Relaxed structures: AlAs0.6875Sb0.3125/Al0.6875Ga0.3125As on GaAs0.75Sb0.25(001)

Each layer is strained to the substrate's lattice, and an alloy is one quasirandom cell.

Bulk AlAs0.6875Sb0.3125, strained in its (001) plane (16 Al, 11 As and 5 Sb atoms), relaxed in r2SCAN+rVV10:
32
Lattice="8.1544 0 0 0 8.1544 0 0 0 11.7427" pbc="T T T"
Al 0.12 0.099 0.75
Al 0.006 3.984 0.824
Al 4.081 4.069 0.922
Al 3.943 8.153 0.853
As 2.003 0.014 2.308
Sb 6.135 0.008 2.271
As 2.019 4.062 2.289
As 6.142 4.058 2.294
Al 2.034 2.033 3.703
Al 2.021 6.121 3.686
Al 6.116 2.123 3.801
Al 6.131 6.021 3.782
As 0.031 2.035 5.137
As 4.042 2.035 5.133
As 0.033 6.119 5.14
As 4.044 6.118 5.137
Al 0.102 4.075 6.494
Al 3.967 4.062 6.512
Al 0.009 0.003 6.553
Al 4.069 0.018 6.57
As 2.025 0.021 7.984
As 6.132 0.035 7.972
As 2.021 4.051 7.984
Sb 6.125 4.06 8.002
Al 2.033 6.1 9.33
Al 1.954 2.05 9.431
Al 6.116 6.237 9.445
Al 6.224 1.938 9.545
As 0.05 2.048 11.008
Sb 4.051 2.044 11.008
Sb 0.036 6.11 11.008
Sb 4.036 6.103 11.008

Bulk Al0.6875Ga0.3125As, strained in its (001) plane (11 Al, 16 As and 5 Ga atoms), relaxed in r2SCAN+rVV10:
32
Lattice="8.1544 0 0 0 8.1544 0 0 0 11.1186" pbc="T T T"
Ga 4.078 0.001 0.693
Al 8.153 0.001 0.691
Al 4.079 4.076 0.698
Al 8.153 4.076 0.694
As 2.037 0 2.087
As 6.116 -0.001 2.088
As 2.038 4.077 2.083
As 6.117 4.078 2.085
Al 2.04 2.041 3.475
Al 6.115 2.041 3.474
Al 2.039 6.114 3.475
Al 6.115 6.114 3.475
As 0 2.037 4.865
As 4.077 2.036 4.864
As 4.078 6.118 4.863
As 8.153 6.118 4.863
Al 0.002 4.079 6.252
Ga 4.077 4.079 6.256
Al 0.001 8.153 6.255
Al 4.076 8.153 6.258
As 2.038 0.001 7.641
As 6.116 0 7.638
As 2.038 4.075 7.645
As 6.117 4.078 7.642
Al 2.039 2.035 9.034
Ga 6.114 2.037 9.035
Ga 2.039 6.118 9.033
Ga 6.114 6.118 9.034
As 0.002 2.04 10.425
As 4.076 2.04 10.424
As 0 6.115 10.428
As 4.077 6.114 10.427

A superlattice of the two layers (42 Al, 42 As, 6 Ga and 6 Sb atoms), relaxed in r2SCAN:
96
Lattice="8.1544 0 0 0 8.1544 0 0 0 34.2916" pbc="T T T"
Al 0.09 8.152 0.746
Al 3.985 8.153 0.739
Al 4.071 4.08 0.849
Al 0.006 4.082 0.854
As 2.042 8.151 2.224
As 2.042 4.084 2.267
As 6.112 4.084 2.27
Sb 6.111 8.15 2.258
Al 2.04 2.022 3.642
Al 2.049 6.135 3.662
Al 6.113 2.133 3.76
Al 6.106 6.023 3.781
As 0.037 2.034 5.092
As 4.038 2.034 5.101
As 0.038 6.124 5.104
As 4.039 6.122 5.15
Al 0.011 0.006 6.527
Al 0.105 4.075 6.463
Al 3.965 4.053 6.502
Al 4.069 0.029 6.563
As 2.021 0.025 7.972
As 6.137 0.038 7.961
As 2.016 4.049 7.972
Sb 6.131 4.058 7.989
Al 2.032 6.101 9.322
Al 1.952 2.049 9.426
Al 6.117 6.239 9.439
Al 6.226 1.936 9.543
As 0.052 2.042 11.009
Sb 4.049 2.036 11.009
Sb 0.04 6.115 11.009
Sb 4.034 6.109 11.009
Al 0.13 0.101 12.509
Al 0.007 3.981 12.562
Al 3.931 8.153 12.617
Al 4.081 4.068 12.662
Sb 6.137 0.012 14.021
As 2.017 4.057 14.032
As 6.144 4.051 14.031
As 2 0.018 14.098
Al 2.032 2.057 15.49
Al 6.142 6.016 15.517
Al 2.01 6.095 15.454
Al 6.118 2.126 15.555
As 0.016 2.06 16.924
As 4.058 2.064 16.909
As 0.016 6.089 16.916
As 4.06 6.086 16.864
Al 0.019 4.076 18.337
Al 4.056 4.085 18.32
Ga 4.076 8.142 18.272
Al 0 8.15 18.289
As 2.043 4.08 19.738
As 6.11 4.08 19.701
As 2.04 8.148 19.694
As 6.113 8.149 19.689
Al 2.044 2.029 21.105
Al 6.11 2.037 21.093
Al 2.041 6.122 21.113
Al 6.112 6.115 21.098
As 4.08 2.03 22.501
As 8.151 2.032 22.494
As 4.08 6.122 22.502
As 8.149 6.121 22.5
Al 8.153 -0.001 23.901
Al 0.001 4.077 23.891
Ga 4.077 4.077 23.9
Al 4.077 8.152 23.907
As 2.037 0.002 25.295
As 6.116 0 25.291
As 2.036 4.073 25.299
As 6.118 4.076 25.295
Al 2.039 2.034 26.699
Ga 6.113 2.033 26.696
Ga 2.039 6.117 26.698
Ga 6.114 6.121 26.694
As 4.078 2.036 28.096
As 8.153 2.035 28.096
As 4.08 6.117 28.098
As 8.15 6.119 28.101
Ga 4.079 0 29.503
Al 8.152 0.002 29.499
Al 4.088 4.075 29.487
Al 8.143 4.075 29.482
As 2.034 0.001 30.908
As 6.119 0 30.914
As 2.037 4.076 30.852
As 6.117 4.078 30.897
Al 6.114 2.045 32.307
Al 2.04 2.068 32.275
Al 2.039 6.087 32.271
Al 6.115 6.11 32.305
As 0.017 2.067 33.694
As 4.061 2.068 33.69
As 0.016 6.089 33.688
As 4.06 6.088 33.685
